Relaxed surfaces of GaOCl (P4/nmm)

Miller indices refer to the conventional cell with roughly a = 3.6 Å, c = 8.6 Å. A slab's termination, or an adsorbate's site, needn't be the most stable one. Unless it was free, the lattice is the bulk crystal's, which may come from another functional.

A (001) slab (4 Cl, 4 Ga and 4 O atoms), relaxed in r2SCAN+rVV10:
12
Lattice="3.629 0 0 0 3.629 0 0 0 28.1774" pbc="T T F"
Cl 0.907 0.907 6.965
Ga 0.907 0.907 9.062
O 2.722 0.907 9.869
O 0.907 2.722 9.869
Ga 2.722 2.722 10.677
Cl 2.722 2.722 12.774
Cl 0.907 0.907 15.403
Ga 0.907 0.907 17.5
O 2.722 0.907 18.308
O 0.907 2.722 18.308
Ga 2.722 2.722 19.116
Cl 2.722 2.722 21.212

A (001) slab (6 Cl, 6 Ga and 6 O atoms), relaxed in r2SCAN+rVV10 with the first 6 atoms held:
18
Lattice="3.629 0 0 0 3.629 0 0 0 36.6052" pbc="T T F"
Cl 0.907 0.907 15.398
Ga 0.907 0.907 17.495
O 2.722 0.907 18.303
O 0.907 2.722 18.303
Ga 2.722 2.722 19.11
Cl 2.722 2.722 21.207
Cl 0.907 0.907 6.965
Ga 0.907 0.907 9.062
O 2.722 0.907 9.869
O 0.907 2.722 9.869
Ga 2.722 2.722 10.677
Cl 2.722 2.722 12.774
Cl 0.907 0.907 23.831
Ga 0.907 0.907 25.928
O 2.722 0.907 26.736
O 0.907 2.722 26.736
Ga 2.722 2.722 27.544
Cl 2.722 2.722 29.64
